Relaxed structures: amorphous Ge43Te38Se19

A learned potential made each cell by melting and quenching, and DFT then relaxed it at 0 K.

A cell of the glass, with its volume free (43 Ge, 19 Se and 38 Te atoms), relaxed in r2SCAN+rVV10:
100
Lattice="14.49 0 0 0 14.49 0 0 0 14.49" pbc="T T T"
Te 1.165 4.46 0.033
Ge 3.681 5.384 0.1
Te 3.306 7.955 0.164
Ge 10.829 13.19 0.184
Ge 8.296 8.074 0.576
Se 5.194 1.893 0.744
Ge 11.849 0.919 0.928
Te 7.801 5.451 1.106
Te 7.764 13.252 1.448
Se 10.677 8.407 1.615
Te 3.94 11.896 1.563
Ge 1.172 7.255 1.758
Ge 3.516 0.384 1.912
Te 14.217 0.637 1.948
Ge 4.396 3.772 1.976
Se 11.66 12 2.196
Ge 10.74 5.732 2.369
Te 10.534 2.517 2.6
Te 6.883 9.025 2.697
Te 0.548 9.706 2.955
Ge 6.249 11.678 3.069
Se 2.373 3.077 3.213
Ge 9.898 13.443 3.336
Ge 6.919 1.607 3.376
Ge 13.71 12.957 3.436
Te 3.248 6.971 3.676
Se 4.961 0.14 3.959
Te 13.229 6.093 3.985
Ge 12.586 8.772 4.015
Te 5.824 4.192 4.163
Ge 12.663 2.412 4.335
Se 9.447 6.165 4.575
Ge 8.865 9.17 4.609
Se 1.834 13.964 4.856
Ge 1.988 8.849 4.98
Se 9.329 11.681 4.968
Ge 3.276 1.508 5.247
Ge 3.197 4.59 5.182
Ge 9.136 3.716 5.261
Te 12.267 14.306 5.481
Te 8.074 0.714 5.849
Se 3.284 10.693 5.781
Ge 7.142 12.562 5.876
Ge 11.476 6.176 6.144
Se 6.799 9.387 6.06
Ge 0.199 0.107 6.445
Se 12.93 9.188 6.482
Te 11.431 3.401 6.595
Se 0.595 2.433 6.817
Ge 0.526 8.216 6.891
Te 7.336 4.575 7.206
Ge 5.987 1.822 7.272
Se 0.69 5.848 7.252
Te 4.619 7.129 7.343
Te 4.586 13.598 7.634
Ge 3.715 9.531 7.849
Ge 7.617 9.882 8.22
Se 8.335 12.194 8.192
Se 3.766 3.825 8.392
Te 9.21 7.886 8.643
Ge 2.69 5.957 8.651
Te 0.461 13.242 8.668
Ge 1.976 2.317 8.794
Te 1.41 9.328 9.078
Ge 2.717 14.46 9.238
Te 11.803 11.013 9.256
Ge 7.775 3.869 9.678
Ge 6.369 12.871 9.714
Te 11.073 0.382 9.838
Te 6.905 1.437 9.837
Te 5.458 10.123 9.805
Te 12.945 7.001 9.854
Te 10.309 4.295 10.211
Ge 11.096 8.704 10.273
Te 0.222 3.256 10.475
Te 6.586 5.824 11.147
Te 2.637 6.905 11.14
Ge 10.9 12.57 11.126
Ge 13.685 0.225 11.472
Ge 3.078 13.789 11.616
Ge 10.437 2.138 11.715
Se 3.996 2.753 11.795
Se 8.696 12.629 11.977
Te 2.574 11.257 12.053
Ge 4.315 5.087 12.175
Ge 14.031 6.211 12.308
Se 10.017 8.829 12.423
Ge 1.775 2.816 12.585
Te 5.451 13.971 12.683
Te 12.784 12.453 12.958
Ge 8.888 4.946 13.136
Te 12.672 2.152 13.183
Te 6.5 9.787 13.304
Te 1.416 0.321 13.384
Te 8.534 2.227 13.446
Se 13.895 8.426 13.607
Ge 4.723 11.611 13.567
Te 11.776 5.297 13.898
Ge 11.635 7.869 13.969
Ge 8.814 11.297 14.11

A cell of the glass, with its volume free (43 Ge, 19 Se and 38 Te atoms), relaxed in r2SCAN+rVV10:
100
Lattice="14.4569 0 0 0 14.4569 0 0 0 14.4569" pbc="T T T"
Ge 9.025 7.607 0.08
Ge 13.159 1.618 0.413
Se 3.868 12.859 0.369
Ge 8.395 14.437 0.455
Ge 12.713 9.196 0.778
Te 14.03 4.042 1.026
Te 0.039 11.091 1.139
Se 4.668 5.293 1.382
Ge 11.551 4.721 1.645
Te 4.466 9.38 1.64
Ge 2.197 14.132 1.622
Se 6.338 0.72 1.737
Te 10.394 10.07 1.689
Te 9.575 2.986 1.891
Se 3.017 1.912 2.007
Ge 5.707 12.669 2.098
Ge 11.921 12.439 2.377
Ge 5.595 7.179 2.509
Te 8.199 6.718 2.618
Ge 13.375 7.792 2.739
Se 1.207 7.182 2.774
Te 13.112 0.818 2.946
Te 9.362 13.439 3.289
Ge 10.586 1.24 3.573
Ge 1.446 12.928 3.836
Te 11.743 6.103 3.866
Ge 3.655 10.05 4.035
Se 3.915 12.427 4.196
Ge 3.264 1.721 4.363
Ge 9.542 8.471 4.36
Ge 1.424 8.899 4.475
Te 13.374 9.712 4.537
Te 7.358 10.306 4.578
Se 5.143 6.776 4.832
Te 2.605 4.152 4.867
Se 1.549 0.432 5.312
Te 5.606 0.919 5.294
Te 8.181 3.953 5.632
Ge 5.308 9.038 5.565
Ge 10.157 2.085 5.963
Te 12.946 13.591 6.089
Ge 7.9 12.626 6.202
Te 1.067 7.332 6.599
Se 1.933 11.178 6.748
Se 11.941 3.467 6.757
Se 9.416 7.672 6.83
Ge 6.083 2.843 6.939
Ge 3.958 4.158 7.042
Te 10.076 11.173 7.083
Ge 8.876 5.576 7.637
Ge 14.391 12.062 7.59
Ge 3.329 6.512 7.72
Te 9.377 0.551 7.922
Te 0.429 2.642 8.194
Te 4.742 8.771 8.15
Ge 11.367 13.24 8.198
Te 6.321 11.749 8.365
Ge 1.566 9.423 8.54
Ge 10.965 4.602 8.634
Ge 4.637 14.126 8.571
Te 13.231 10.049 8.75
Te 3.154 2.372 8.91
Te 12.801 6.434 9.052
Te 6.289 1.729 9.343
Te 6.816 5.398 9.349
Ge 8.619 10.759 9.333
Se 0.631 13.378 9.519
Ge 0.352 4.86 9.587
Ge 7.82 8.367 9.71
Se 2.385 6.089 9.912
Ge 2.519 11.656 10.201
Ge 12.782 12.806 10.579
Te 10.254 3.352 10.827
Se 9.885 7.428 10.827
Te 9.43 12.74 10.88
Ge 0.479 1.615 11.016
Se 12.528 0.868 11.122
Ge 8.717 5.422 11.179
Te 3.856 13.81 11.181
Ge 0.634 8.547 11.504
Se 14.325 4.045 11.808
Ge 6.736 12.867 11.943
Te 6.916 9.372 12.064
Te 4.102 3.773 12.287
Se 1.81 10.666 12.347
Te 7.167 1.069 12.565
Te 4.355 8.174 12.611
Te 12.597 9.267 12.594
Ge 13.923 11.752 13.01
Ge 11.142 1.169 13.301
Ge 9.573 11.084 13.31
Ge 1.72 4.41 13.504
Ge 5.11 5.794 13.506
Te 7.691 5.222 13.612
Te 1.598 7.119 13.656
Te 0.773 0.304 13.877
Ge 4.834 0.97 14.137
Te 11.425 13.039 14.121
Se 11.088 6.185 14.295
Se 7.499 12.111 14.336

A cell of the glass, with its volume free (43 Ge, 19 Se and 38 Te atoms), relaxed in r2SCAN+rVV10:
100
Lattice="14.4553 0 0 0 14.4553 0 0 0 14.4553" pbc="T T T"
Ge 11.832 11.677 0.118
Se 5.669 4.354 0.382
Ge 4.545 9.916 0.417
Te 10.475 8.721 0.759
Se 10.168 13.445 0.981
Se 0.682 13.796 1.023
Se 4.471 12.212 1.127
Ge 9.681 6.133 1.227
Ge 7.117 12.487 1.195
Te 9.255 2.842 1.292
Ge 3.552 4.039 1.332
Te 14.091 3.804 1.431
Ge 1.057 11.341 1.608
Se 0.235 7.868 1.744
Ge 6.562 2.478 1.873
Te 3.455 1.595 2.203
Se 3.918 8.539 2.217
Te 7.283 6.708 2.301
Ge 12.552 8.696 2.468
Te 13.024 11.333 2.659
Se 7.246 10.496 2.779
Ge 0.561 5.77 2.918
Ge 9.69 10.691 3.022
Ge 9.61 0.468 3.08
Te 6.712 14.354 3.151
Se 11.196 5.787 3.349
Te 3.128 5.449 3.469
Te 11.976 2.199 3.58
Te 2.397 12.192 3.932
Ge 3.915 9.908 4.205
Te 6.217 3.828 4.335
Ge 8.151 7.141 4.645
Ge 12.011 7.761 4.765
Se 9.746 9.016 4.99
Te 13.833 0.802 5.076
Te 10.002 13.006 5.103
Ge 9.688 5.225 5.174
Ge 6.18 10.415 5.305
Te 9.816 2.556 5.398
Te 14.331 5.528 5.438
Ge 7.389 13.073 5.477
Te 2.264 8.342 5.56
Ge 1.991 3.781 5.797
Se 3.613 0.673 5.86
Ge 5.49 2.09 6.146
Te 6.156 7.757 6.138
Te 13.302 10.62 6.249
Ge 1.146 11.831 6.287
Se 7.398 0.778 6.91
Te 10.7 6.253 7.325
Ge 13.276 1.999 7.393
Ge 2.459 10.131 7.431
Te 3.394 5.429 7.514
Se 4.654 11.04 7.646
Se 0.755 13.704 7.662
Ge 12.408 4.372 7.891
Ge 5.183 3.645 8.028
Ge 2.871 0.499 8.239
Te 7.551 4.682 8.432
Te 7.777 11.614 8.389
Te 1.16 2.744 8.474
Ge 12.684 11.327 8.676
Se 10.989 9.686 8.897
Te 11.662 13.712 8.87
Ge 6.156 13.968 8.863
Ge 6.101 9.434 9.05
Te 13.686 6.152 9.351
Te 11.239 2.721 9.73
Te 1.587 9.264 9.711
Ge 9.507 12.818 9.98
Te 4.937 2.447 10.359
Te 8.085 0.453 10.591
Ge 14.183 10.92 10.636
Ge 6.668 4.38 10.874
Ge 13.613 2.142 10.957
Te 8.999 7.761 10.996
Ge 10.198 5.035 11.079
Ge 10.961 9.497 11.257
Te 4.514 12.83 11.346
Ge 4.978 10.175 11.406
Ge 13.694 4.671 11.501
Te 5.412 6.523 11.676
Se 0.395 13.01 11.662
Se 13.191 9.335 12.176
Te 9.934 11.681 12.295
Se 8.414 4.033 12.473
Te 1.332 5.88 12.499
Ge 6.89 13.345 12.589
Se 1.976 2.071 12.915
Se 11.798 5.379 12.852
Te 2.947 9.355 12.932
Ge 7.552 7.077 13.25
Te 6.076 1.258 13.544
Te 12.543 1.487 13.533
Te 6.794 9.829 13.479
Ge 2.804 12.802 13.66
Ge 13.5 13.434 13.721
Ge 9.787 0.907 13.782
Ge 3.544 0.723 14.174
Ge 1.659 4.023 14.229

A cell of the glass, with its volume free (43 Ge, 19 Se and 38 Te atoms), relaxed in r2SCAN+rVV10:
100
Lattice="14.4787 0 0 0 14.4787 0 0 0 14.4787" pbc="T T T"
Ge 11.51 3.239 0.213
Se 5.789 0.541 0.41
Ge 5.623 9.494 0.51
Ge 2.422 3.132 0.63
Ge 7.952 6.17 0.911
Te 10.672 6.028 0.986
Ge 5.336 12.801 1.035
Ge 14.092 0.87 1.263
Te 14.38 3.879 1.353
Ge 1.759 10.113 1.518
Ge 13.598 12.856 1.74
Ge 11.114 12.574 1.862
Te 6.213 3.979 2.04
Te 2.78 5.944 2.042
Te 3.044 12.518 2.092
Te 13.832 7.928 2.18
Ge 5.28 1.579 2.482
Ge 11.627 1.737 2.696
Se 2.819 1.682 2.782
Te 7.216 11.95 2.753
Se 9.933 14.415 2.842
Ge 5.308 9.875 3.078
Te 10.503 10.403 3.204
Ge 11.623 5.643 3.573
Ge 4.4 4.806 3.775
Se 6.962 8.212 3.844
Ge 1.157 6.991 3.87
Ge 12.9 9.696 3.884
Te 14.359 11.881 4.099
Te 10.066 3.417 4.158
Te 2.812 9.023 4.341
Te 13.434 1.061 4.627
Te 6.557 1.042 4.687
Ge 2.503 3.275 4.705
Se 10.147 7.411 4.676
Ge 5.577 6.641 4.942
Ge 6.428 12.958 5.065
Ge 11.787 13.486 5.474
Te 0.333 5.195 5.732
Se 4.352 12.073 5.791
Ge 11.681 2.631 6.23
Te 7.172 4.949 6.239
Ge 12.734 8.837 6.203
Te 3.003 1.31 6.456
Te 9.783 0.705 6.683
Ge 9.147 6.609 6.667
Se 7.95 12.187 6.664
Te 4.122 7.729 6.834
Ge 6.383 10.114 6.863
Ge 12.998 6.57 7.133
Te 0.474 9.897 7.158
Te 10.891 10.255 7.247
Se 13.076 13.611 7.756
Te 10.899 5.102 7.858
Ge 4.788 13.068 8.103
Te 8.13 8.325 8.421
Se 2.354 12.511 8.482
Ge 2.313 2.557 8.591
Se 3.616 4.554 8.556
Te 14.231 3.015 8.707
Ge 5.992 6.618 8.656
Te 7.041 2.467 8.786
Ge 11.062 14.439 8.838
Ge 12.632 11.299 8.96
Se 5.759 10.859 9.217
Ge 0.959 8.396 9.303
Se 13.488 6.98 9.422
Ge 3.699 9.578 9.544
Ge 2.56 6.312 9.926
Te 10.087 12.316 10.053
Ge 6.835 4.704 10.171
Te 11.036 2.07 10.345
Se 3.145 1.438 10.54
Ge 2.171 13.725 10.467
Se 4.637 7.539 10.668
Te 6.984 0.654 10.811
Se 14.334 13.785 10.944
Te 9.111 5.595 11.1
Ge 14.345 3.383 11.3
Te 0.372 9.614 11.558
Te 11.019 9.213 11.754
Ge 2.853 10.44 11.76
Ge 9.436 0.556 11.926
Te 1.937 4.801 12.197
Se 5.778 4.307 12.301
Ge 11.728 11.75 12.263
Se 3.369 12.726 12.251
Ge 14.458 1.143 12.42
Te 12.411 4.772 12.389
Ge 7.944 4.735 13.283
Te 7.533 8.255 13.647
Te 12.302 0.616 13.744
Se 6.06 11.485 13.698
Ge 14.416 5.932 13.862
Te 3.219 8.883 13.92
Te 8.976 2.403 13.995
Se 1.608 0.717 14.135
Te 9.708 12.036 14.164
Ge 10.18 9.285 14.318
Te 14.231 11.126 14.38

A cell of the glass, with its volume free (43 Ge, 19 Se and 38 Te atoms), relaxed in r2SCAN+rVV10:
100
Lattice="14.4968 0 0 0 14.4968 0 0 0 14.4968" pbc="T T T"
Te 13.234 3.914 0.16
Se 3.055 2.969 0.314
Ge 1.983 8.497 0.356
Ge 0.048 11.153 0.433
Ge 1.464 4.845 0.621
Ge 8.112 12.761 0.766
Se 6.845 0.526 0.897
Se 2.321 10.965 0.931
Se 13.945 13.38 1.039
Ge 4.714 13.843 1.339
Se 11.009 10.699 1.399
Te 9.04 6.354 1.561
Te 3.864 6.931 1.604
Ge 11.648 13.023 1.63
Te 13.435 7.355 1.717
Ge 8.112 8.876 1.8
Te 5.524 11.432 1.854
Ge 13.168 9.91 2.043
Te 9.637 2.394 2.154
Ge 3.8 2.923 2.54
Ge 11.285 6.41 3.047
Se 5.807 4.14 3.085
Te 3.528 0.422 3.365
Ge 11.469 3.869 3.388
Te 13.517 2.127 3.609
Te 8.225 13.064 3.742
Se 2.284 4.294 3.823
Ge 10.762 13.476 3.925
Ge 8.031 3.465 4.005
Te 6.405 8.558 4.058
Ge 7.945 6.264 4.362
Ge 13.593 10.65 4.4
Ge 8.784 10.15 4.519
Te 0.718 12.74 4.547
Te 2.291 8.823 4.557
Ge 11.59 1.02 5.125
Te 10.248 7.539 5.215
Se 7.059 1.592 5.473
Te 11.44 11.524 5.549
Te 4.95 11.966 5.525
Te 13.85 6.105 5.619
Ge 14.413 8.645 5.664
Ge 3.299 3.523 5.822
Te 10.616 3.408 5.894
Ge 4.529 6.779 5.902
Te 1.915 1.372 6.14
Ge 14.006 2.711 6.379
Ge 5.698 3.315 6.469
Ge 3.086 10.451 6.465
Se 12.991 0.458 6.995
Te 6.852 5.627 7.025
Ge 1.461 12.241 7.025
Ge 8.796 0.312 7.055
Se 8.571 10.784 7.09
Se 2.615 5.219 7.388
Ge 11.828 5.652 7.506
Ge 6.423 11.701 7.634
Ge 3.992 8.569 7.705
Ge 14.433 9.052 8.116
Ge 8.076 8.656 8.47
Te 2.662 14.056 8.491
Se 5.094 2.447 8.635
Te 13.885 11.617 8.598
Se 9.473 2.045 8.729
Te 12.032 8.223 8.665
Te 6.849 13.988 8.741
Se 13.113 4.13 9.104
Ge 3.731 4.267 9.337
Te 1.954 7.975 9.292
Te 5.668 9.795 9.354
Ge 11.96 1.134 9.534
Te 9.394 5.535 9.965
Te 10.732 13.168 10.066
Se 5.031 6.068 10.232
Te 3.102 12.041 10.478
Se 9.002 9.548 10.596
Ge 9.048 0.775 10.883
Ge 11.54 4.32 10.888
Ge 10.42 7.725 10.906
Te 2.124 3.099 10.988
Ge 0.581 12.217 11.023
Te 14.155 0.032 11.679
Se 0.089 6.637 11.848
Se 10.986 2.243 11.929
Te 6.444 2.643 11.931
Ge 3.841 6.42 12.275
Te 13.884 10.322 12.446
Te 7.268 12.552 12.368
Te 3.153 8.908 12.476
Ge 12.017 12.918 12.485
Ge 1.767 5.11 12.625
Ge 12.688 5.534 12.744
Ge 6.02 0.249 13.091
Te 11.254 7.67 13.323
Ge 5.203 10.906 13.601
Se 3.79 14.013 13.634
Te 6.963 8.631 13.83
Te 7.236 4.365 13.943
Ge 5.449 6.385 14.121
Te 10.367 14.432 14.383
